Relaxed structures: Fm-3m LaS(100) on Ia-3 Lu2O3(110)

9 cells of LaS(100) on 2 of Lu2O3(110), with [01-3] along [1-1-1]; the film is strained by +0.8% and −5.0% in the plane and +0.8% along its normal. The learned potential PET-MAD placed the film on the substrate, for up to three pairs of terminations. DFT then relaxed up to 6 Å on each side of the interface, with the rest of the substrate held and the rest of the film rigid, and the same atoms of each slab alone.

The interface (36 La, 80 Lu, 120 O and 36 S atoms), relaxed in r2SCAN+rVV10:
272
Lattice="8.8676 0 0 2.9559 16.721 0 0 0 43.2" pbc="T T F"
O 4.967 0.748 7.471
Lu 1.667 4.94 7.544
O 3.803 4.956 7.549
O 5.231 7.742 7.472
O 2.011 9.109 7.471
Lu 7.579 13.3 7.544
O 9.715 13.316 7.549
O 11.143 16.103 7.472
O 8.43 5.33 7.639
O 5.474 13.69 7.639
Lu 4.214 2.812 7.736
Lu 10.126 11.172 7.736
O 1.951 2.932 7.813
Lu 7.16 7.018 7.756
O 7.863 11.293 7.813
Lu 4.204 15.379 7.756
Lu 7.052 1.133 7.916
O 6.278 3.157 7.864
Lu 4.097 9.493 7.916
O 3.322 11.518 7.864
Lu 4.241 6.384 9.05
Lu 10.153 14.745 9.05
O 8.125 8.266 9.081
O 5.17 16.627 9.081
O 1.949 6.173 9.211
O 7.861 14.533 9.211
Lu 7.43 4.136 9.301
Lu 4.474 12.496 9.301
O 8.403 2.188 9.366
Lu 10.312 8.334 9.384
O 5.447 10.548 9.366
Lu 7.356 16.694 9.384
O 6.373 6.112 9.479
O 3.417 14.472 9.479
O 6.568 0.085 9.741
Lu 1.635 1.945 9.682
O 3.904 2.103 9.726
O 3.612 8.445 9.741
Lu 7.547 10.306 9.682
O 9.816 10.463 9.726
Lu 7.58 7.152 11.043
Lu 4.625 15.513 11.043
O 6.369 3.146 11.091
O 3.954 5.439 11.064
O 3.413 11.507 11.091
O 9.866 13.799 11.064
O 8.422 5.077 11.185
O 5.466 13.438 11.185
Lu 7.564 1.327 11.255
O 1.973 3.367 11.344
Lu 1.678 5.506 11.276
Lu 4.608 9.688 11.255
O 7.885 11.727 11.344
Lu 7.59 13.867 11.276
O 0.82 0.745 11.441
O 9.675 7.6 11.427
O 6.732 9.106 11.441
O 6.719 15.96 11.427
Lu 4.249 3.291 11.492
Lu 10.161 11.652 11.492
Lu 7.194 4.319 12.845
O 3.788 8.356 12.766
Lu 4.238 12.679 12.845
O 9.7 16.716 12.766
O 6.615 6.504 12.851
O 3.659 14.865 12.851
O 3.659 1.77 13.001
O 9.571 10.13 13.001
Lu 1.478 2.09 13.085
Lu 4.434 6.27 13.085
Lu 7.39 10.451 13.085
Lu 10.346 14.631 13.085
O 8.164 2.41 13.171
O 5.208 10.771 13.171
O 2.252 6.037 13.32
Lu 1.674 8.222 13.326
O 8.164 14.397 13.32
Lu 7.586 16.582 13.326
O 5.079 4.185 13.405
O 10.991 12.545 13.405
Lu 7.586 0.906 14.655
O 2.123 3.41 14.732
O 8.035 4.946 14.74
Lu 4.63 9.267 14.655
O 8.035 11.77 14.732
O 5.079 13.306 14.74
O 0.971 0.819 14.817
O 6.883 9.18 14.817
Lu 4.238 2.858 14.896
Lu 7.194 7.038 14.896
Lu 10.15 11.219 14.896
Lu 4.238 15.399 14.896
O 9.316 7.459 14.975
O 6.361 15.82 14.975
O 5.463 1.048 15.059
Lu 1.282 5.364 15.136
O 4.941 7.134 15.052
O 2.507 9.409 15.059
Lu 7.194 13.724 15.136
O 10.852 15.495 15.052
O 5.208 4.094 16.386
O 2.252 12.454 16.386
O 7.896 2.046 16.471
Lu 1.282 2.229 16.466
O 4.941 10.406 16.471
Lu 7.194 10.589 16.466
O 2.507 6.411 16.621
O 8.419 14.771 16.621
Lu 4.434 0 16.706
Lu 7.39 4.18 16.706
Lu 1.478 8.361 16.706
Lu 4.434 12.541 16.706
O 3.405 1.95 16.791
O 9.316 10.31 16.791
Lu 4.63 6.132 16.946
O 6.883 6.315 16.941
Lu 10.542 14.492 16.946
O 3.927 14.675 16.941
O 9.571 4.267 17.026
O 6.615 12.627 17.026
Lu 4.63 2.997 18.276
Lu 10.542 11.357 18.276
O 5.463 0.901 18.437
O 0.971 1.226 18.36
O 9.316 7.312 18.352
O 2.507 9.262 18.437
O 6.883 9.587 18.36
O 6.361 15.672 18.352
Lu 7.586 1.322 18.516
Lu 1.674 5.503 18.516
Lu 4.63 9.683 18.516
Lu 7.586 13.863 18.516
O 4.941 7.541 18.595
O 10.852 15.902 18.595
O 6.744 3.414 18.672
O 3.788 4.951 18.68
O 3.788 11.775 18.672
O 9.7 13.311 18.68
Lu 7.194 7.454 18.756
Lu 4.238 15.814 18.756
O 0.785 4.189 19.997
O 6.789 12.549 20.013
Lu 4.179 0.149 20.085
O 3.6 2.308 20.091
Lu 10.193 8.496 20.101
O 9.639 10.684 20.088
Lu 1.413 2.096 20.31
O 6.661 5.96 20.26
Lu 4.469 6.23 20.273
Lu 7.463 10.453 20.289
O 3.626 14.309 20.251
Lu 10.323 14.663 20.317
O 2.27 6.592 20.384
O 8.162 14.979 20.408
O 5.288 10.27 20.524
Lu 4.694 12.431 20.506
O 8.094 1.82 20.581
Lu 7.558 4.026 20.55
O 8.076 8.382 20.674
O 5.015 16.71 20.7
Lu 1.647 5.135 21.915
O 5.146 7.62 21.852
Lu 7.643 13.464 21.906
O 3.866 4.95 21.962
O 2.302 9.211 21.958
O 9.86 13.404 22.042
O 4.868 0.727 22.051
O 6.189 3.242 22.144
Lu 10.314 11.31 22.081
O 10.891 15.939 22.077
Lu 4.048 2.804 22.211
O 8.054 11.333 22.225
O 3.586 11.662 22.231
Lu 4.122 15.353 22.189
O 1.848 2.952 22.26
O 8.367 5.163 22.349
Lu 7.305 7.064 22.266
O 5.504 13.644 22.267
Lu 7.017 1.149 22.422
Lu 4.445 9.6 22.38
Lu 4.265 6.51 23.415
O 2.099 6.487 23.485
O 8.197 2.306 23.728
Lu 7.135 4.143 23.743
O 8.44 8.369 23.704
O 6.209 5.992 23.816
Lu 4.627 12.562 23.827
O 7.849 14.508 23.768
Lu 10.024 14.788 23.761
O 4.88 16.505 23.808
Lu 1.8 8.505 23.898
O 5.757 10.608 23.886
Lu 7.117 16.613 23.935
Lu 1.348 1.803 23.975
O 3.28 14.211 24.003
Lu 7.956 10.356 24.052
O 10.112 10.706 24.143
O 3.505 2 24.197
O 3.986 8.492 24.177
O 6.337 0.069 24.278
La 5.328 9.558 26.078
La 3.991 15.311 26.134
S 5.472 3.394 26.285
La 10.766 11.508 26.518
S 4.669 12.432 26.52
S 10.126 14.389 26.527
La 6.435 0.526 26.585
S 0.266 1.392 26.618
S 1.568 5.077 26.553
La 7.4 13.514 26.576
S 6.67 16.324 26.628
La 2.9 2.424 26.723
S 8.038 10.552 26.689
S 6.603 6.911 26.766
S 2.809 8.732 26.793
La 4.085 6.001 26.936
La 9.132 7.733 26.857
La 7.974 4.115 27.046
S 3.848 15.288 29.429
S 5.72 9.716 29.486
S 2.122 11.582 29.536
La 4.771 12.505 29.517
S 6.172 0.437 29.591
La 8.825 1.351 29.598
S 2.567 2.284 29.65
La 5.172 3.222 29.581
La 1.543 5.072 29.631
La 8.343 10.67 29.625
S 7.414 13.441 29.56
La 10.063 14.366 29.582
La 6.494 16.211 29.613
S 4.137 6.027 29.711
La 6.754 6.935 29.673
S 9.368 7.87 29.689
La 3.097 8.819 29.679
S 7.783 4.141 29.765
La 6.115 0.432 32.569
S 8.742 1.359 32.563
La 2.502 2.29 32.569
S 5.129 3.217 32.563
La 7.757 4.147 32.569
S 1.517 5.075 32.563
La 4.144 6.005 32.569
S 6.772 6.933 32.563
La 9.399 7.863 32.569
S 3.159 8.791 32.563
La 5.786 9.721 32.569
S 8.414 10.649 32.563
La 2.174 11.579 32.569
S 4.801 12.507 32.563
La 7.428 13.437 32.569
S 10.056 14.365 32.563
La 3.816 15.295 32.569
S 6.443 16.223 32.563
La 8.743 1.361 35.392
La 5.13 3.219 35.392
La 1.517 5.077 35.392
La 6.772 6.934 35.392
La 3.159 8.792 35.392
La 8.414 10.65 35.392
La 4.801 12.508 35.392
La 10.056 14.366 35.392
La 6.444 16.224 35.392
S 6.116 0.43 35.659
S 2.504 2.288 35.659
S 7.759 4.146 35.659
S 4.146 6.004 35.659
S 9.401 7.862 35.659
S 5.788 9.72 35.659
S 2.175 11.578 35.659
S 7.43 13.436 35.659
S 3.817 15.294 35.659

The strained slab of Fm-3m LaS(100) alone (36 La and 36 S atoms), relaxed in r2SCAN+rVV10:
72
Lattice="8.8676 0 0 2.9559 16.721 0 0 0 22.4" pbc="T T F"
S 8.768 1.369 6.628
S 5.155 3.227 6.628
S 1.542 5.085 6.628
S 6.797 6.942 6.628
S 3.184 8.8 6.628
S 8.439 10.658 6.628
S 4.826 12.516 6.628
S 10.081 14.374 6.628
S 6.468 16.232 6.628
La 6.14 0.44 6.906
La 2.527 2.298 6.906
La 7.782 4.155 6.906
La 4.17 6.013 6.906
La 9.424 7.871 6.906
La 5.812 9.729 6.906
La 2.199 11.587 6.906
La 7.454 13.445 6.906
La 3.841 15.303 6.906
S 6.14 0.439 9.748
La 8.768 1.367 9.674
S 2.527 2.296 9.748
La 5.155 3.225 9.674
S 7.782 4.154 9.748
La 1.542 5.083 9.674
S 4.17 6.012 9.748
La 6.797 6.941 9.674
S 9.425 7.87 9.748
La 3.184 8.799 9.674
S 5.812 9.728 9.748
La 8.439 10.657 9.674
S 2.199 11.586 9.748
La 4.827 12.515 9.674
S 7.454 13.444 9.748
La 10.081 14.373 9.674
S 3.841 15.302 9.748
La 6.469 16.23 9.674
La 6.141 0.437 12.667
S 8.768 1.364 12.661
La 2.528 2.295 12.667
S 5.156 3.222 12.661
La 7.783 4.152 12.667
S 1.543 5.08 12.661
La 4.17 6.01 12.667
S 6.798 6.938 12.661
La 9.425 7.868 12.667
S 3.185 8.796 12.661
La 5.812 9.726 12.667
S 8.44 10.654 12.661
La 2.2 11.584 12.667
S 4.827 12.512 12.661
La 7.455 13.442 12.667
S 10.082 14.37 12.661
La 3.842 15.3 12.667
S 6.469 16.227 12.661
La 8.769 1.366 15.49
La 5.156 3.224 15.49
La 1.543 5.081 15.49
La 6.798 6.939 15.49
La 3.186 8.797 15.49
La 8.44 10.655 15.49
La 4.828 12.513 15.49
La 10.083 14.371 15.49
La 6.47 16.229 15.49
S 6.143 0.435 15.757
S 2.53 2.293 15.757
S 7.785 4.151 15.757
S 4.172 6.009 15.757
S 9.427 7.867 15.757
S 5.814 9.725 15.757
S 2.202 11.583 15.757
S 7.457 13.441 15.757
S 3.844 15.299 15.757

The interface (36 La, 80 Lu, 120 O and 36 S atoms), relaxed in r2SCAN+rVV10:
272
Lattice="8.8676 0 0 2.9559 16.721 0 0 0 43.2" pbc="T T F"
O 0.826 4.126 7.394
O 6.737 12.486 7.394
O 3.718 2.289 7.478
O 9.63 10.649 7.478
Lu 4.181 0.213 7.625
O 6.438 5.718 7.617
O 2.374 6.754 7.635
Lu 10.093 8.573 7.625
O 3.482 14.079 7.617
O 8.286 15.115 7.635
Lu 1.488 2.146 7.798
Lu 4.46 6.322 7.835
Lu 7.4 10.507 7.798
Lu 10.372 14.682 7.835
O 2.187 0.006 8.018
O 8.203 1.874 7.986
Lu 7.667 4.028 7.976
O 8.099 8.367 8.018
O 5.247 10.235 7.986
Lu 4.711 12.388 7.976
Lu 1.667 5.172 9.066
Lu 7.579 13.532 9.066
O 5.08 7.588 9.348
O 10.992 15.949 9.348
O 5.077 0.771 9.406
O 3.911 5.049 9.377
Lu 7.207 7.018 9.396
O 2.121 9.131 9.406
O 9.822 13.41 9.377
Lu 4.251 15.379 9.396
Lu 4.254 2.891 9.481
Lu 10.166 11.251 9.481
O 6.369 3.281 9.644
O 8.43 5.22 9.633
O 3.413 11.641 9.644
O 5.474 13.58 9.633
Lu 7.225 1.225 9.74
O 1.996 2.998 9.676
Lu 4.269 9.585 9.74
O 7.908 11.359 9.676
O 8.15 8.261 10.996
O 5.194 16.621 10.996
O 1.968 6.208 11.074
Lu 4.228 6.411 11.123
O 7.879 14.569 11.074
Lu 10.139 14.771 11.123
O 8.433 2.232 11.269
Lu 7.402 4.191 11.34
O 5.477 10.593 11.269
Lu 4.446 12.552 11.34
O 6.359 6.129 11.416
Lu 10.34 8.357 11.355
O 3.403 14.489 11.416
Lu 7.384 16.717 11.355
Lu 1.685 1.959 11.568
O 3.935 2.155 11.575
Lu 7.597 10.319 11.568
O 9.847 10.516 11.575
O 6.63 0.071 11.68
O 3.674 8.432 11.68
Lu 7.586 7.177 12.926
Lu 4.63 15.537 12.926
O 6.361 3.132 13.002
O 3.927 5.407 13.01
O 3.405 11.492 13.002
O 9.839 13.767 13.01
O 8.419 5.082 13.087
O 5.463 13.442 13.087
Lu 7.586 1.322 13.166
O 1.985 3.361 13.245
Lu 1.674 5.503 13.166
Lu 4.63 9.683 13.166
O 7.896 11.721 13.245
Lu 7.586 13.863 13.166
O 0.832 0.77 13.33
O 9.7 7.595 13.322
O 6.744 9.131 13.33
O 6.744 15.955 13.322
Lu 4.238 3.274 13.406
Lu 10.15 11.634 13.406
Lu 7.194 4.319 14.736
O 6.615 6.504 14.741
O 3.788 8.356 14.656
Lu 4.238 12.679 14.736
O 3.659 14.865 14.741
O 9.7 16.716 14.656
O 3.659 1.77 14.891
O 9.571 10.13 14.891
Lu 1.478 2.09 14.976
Lu 4.434 6.27 14.976
Lu 7.39 10.451 14.976
Lu 10.346 14.631 14.976
O 8.164 2.41 15.061
O 5.208 10.771 15.061
O 2.252 6.037 15.211
Lu 1.674 8.222 15.216
O 8.164 14.397 15.211
Lu 7.586 16.582 15.216
O 5.079 4.185 15.296
O 10.991 12.545 15.296
Lu 7.586 0.906 16.546
Lu 4.63 9.267 16.546
O 2.123 3.41 16.622
O 8.035 4.946 16.63
O 8.035 11.77 16.622
O 5.079 13.306 16.63
O 0.971 0.819 16.707
O 6.883 9.18 16.707
Lu 4.238 2.858 16.786
Lu 7.194 7.038 16.786
Lu 10.15 11.219 16.786
Lu 4.238 15.399 16.786
O 4.941 7.134 16.942
O 9.316 7.459 16.865
O 10.852 15.495 16.942
O 6.361 15.82 16.865
O 5.463 1.048 16.95
Lu 1.282 5.364 17.026
O 2.507 9.409 16.95
Lu 7.194 13.724 17.026
O 5.208 4.094 18.277
O 2.252 12.454 18.277
O 7.896 2.046 18.361
Lu 1.282 2.229 18.356
O 4.941 10.406 18.361
Lu 7.194 10.589 18.356
O 2.507 6.411 18.512
O 8.419 14.771 18.512
Lu 4.434 0 18.596
Lu 7.39 4.18 18.596
Lu 1.478 8.361 18.596
Lu 4.434 12.541 18.596
O 3.405 1.95 18.681
O 9.316 10.31 18.681
Lu 4.63 6.132 18.837
O 6.883 6.315 18.831
Lu 10.542 14.492 18.837
O 3.927 14.675 18.831
O 9.571 4.267 18.916
O 6.615 12.627 18.916
Lu 10.598 11.355 20.146
O 0.91 1.186 20.213
Lu 4.594 3.006 20.188
O 9.338 7.34 20.233
O 6.951 9.584 20.25
O 2.56 9.272 20.294
O 6.343 15.641 20.257
O 5.417 0.882 20.358
Lu 7.521 1.315 20.376
Lu 1.673 5.516 20.365
Lu 4.691 9.681 20.396
Lu 7.631 13.863 20.409
O 4.959 7.545 20.484
O 10.837 15.892 20.48
O 6.711 3.404 20.575
O 3.778 4.957 20.561
Lu 7.204 7.457 20.604
O 3.846 11.798 20.574
O 9.727 13.31 20.57
Lu 4.202 15.809 20.602
O 0.746 4.109 21.793
O 3.521 2.248 21.939
Lu 4.157 0.091 21.989
Lu 10.292 8.516 22.003
O 9.727 10.702 21.989
O 6.939 12.524 21.97
O 6.609 5.931 22.094
O 3.661 14.321 22.134
Lu 1.317 2.03 22.183
Lu 7.58 10.458 22.245
Lu 4.388 6.235 22.33
O 2.223 6.566 22.255
Lu 10.342 14.636 22.254
O 8.2 14.962 22.322
O 5.398 10.293 22.368
Lu 4.787 12.467 22.43
O 7.997 1.779 22.457
O 8.161 8.369 22.534
O 4.996 16.713 22.527
Lu 7.443 3.967 22.58
Lu 1.548 4.944 23.541
O 5.267 7.632 23.741
O 3.697 4.809 23.755
Lu 7.271 7.012 23.784
O 2.48 9.247 23.766
Lu 7.74 13.368 23.821
O 9.931 13.366 23.93
Lu 4.208 15.409 23.901
O 4.707 0.628 24.024
Lu 3.882 2.74 23.989
O 8.422 5.32 23.99
Lu 10.489 11.282 23.959
O 10.961 15.917 23.974
Lu 6.81 1.034 24.105
O 1.672 2.843 24.111
O 6.096 3.098 24.112
Lu 4.502 9.56 24.064
O 3.77 11.673 24.07
O 5.604 13.781 24.108
O 8.211 11.241 24.232
La 4.888 12.752 26.239
La 10.395 14.629 26.17
S 9.491 8.037 26.474
S 5.751 9.917 26.51
La 0.511 1.85 26.638
La 5.737 3.661 26.642
S 7.669 13.704 26.575
S 4.239 15.673 26.57
La 7.016 16.589 26.564
S 6.714 0.808 26.71
S 3.172 2.653 26.734
La 8.411 10.847 26.671
S 2.211 11.77 26.699
S 4.47 6.313 26.753
S 8.251 4.533 26.907
La 3.154 8.958 26.945
La 1.956 5.368 26.995
La 6.956 7.27 27.107
S 5.093 12.791 29.474
S 10.382 14.643 29.485
La 6.497 0.703 29.641
S 9.127 1.63 29.635
S 5.501 3.504 29.637
La 9.693 8.164 29.649
La 6.051 10.009 29.606
La 7.738 13.721 29.633
La 4.161 15.569 29.61
S 6.805 16.49 29.588
La 2.89 2.547 29.684
La 4.46 6.298 29.723
S 8.683 10.939 29.658
La 2.447 11.862 29.653
La 8.125 4.404 29.764
S 1.857 5.351 29.771
S 7.095 7.202 29.824
S 3.441 9.088 29.752
S 6.447 0.707 32.616
La 9.074 1.637 32.622
S 2.834 2.565 32.616
La 5.462 3.495 32.622
S 8.089 4.423 32.616
La 1.849 5.353 32.622
S 4.476 6.281 32.616
La 7.104 7.211 32.622
S 9.731 8.139 32.616
La 3.491 9.069 32.622
S 6.118 9.997 32.616
La 8.746 10.927 32.622
S 2.506 11.854 32.616
La 5.133 12.785 32.622
S 7.761 13.712 32.616
La 10.388 14.642 32.622
S 4.148 15.57 32.616
La 6.775 16.5 32.622
La 6.447 0.709 35.445
La 2.835 2.566 35.445
La 8.089 4.424 35.445
La 4.477 6.282 35.445
La 9.732 8.14 35.445
La 6.119 9.998 35.445
La 2.506 11.856 35.445
La 7.761 13.714 35.445
La 4.148 15.572 35.445
S 9.076 1.636 35.712
S 5.463 3.494 35.712
S 1.851 5.352 35.712
S 7.106 7.21 35.712
S 3.493 9.068 35.712
S 8.748 10.925 35.712
S 5.135 12.783 35.712
S 10.39 14.641 35.712
S 6.777 16.499 35.712
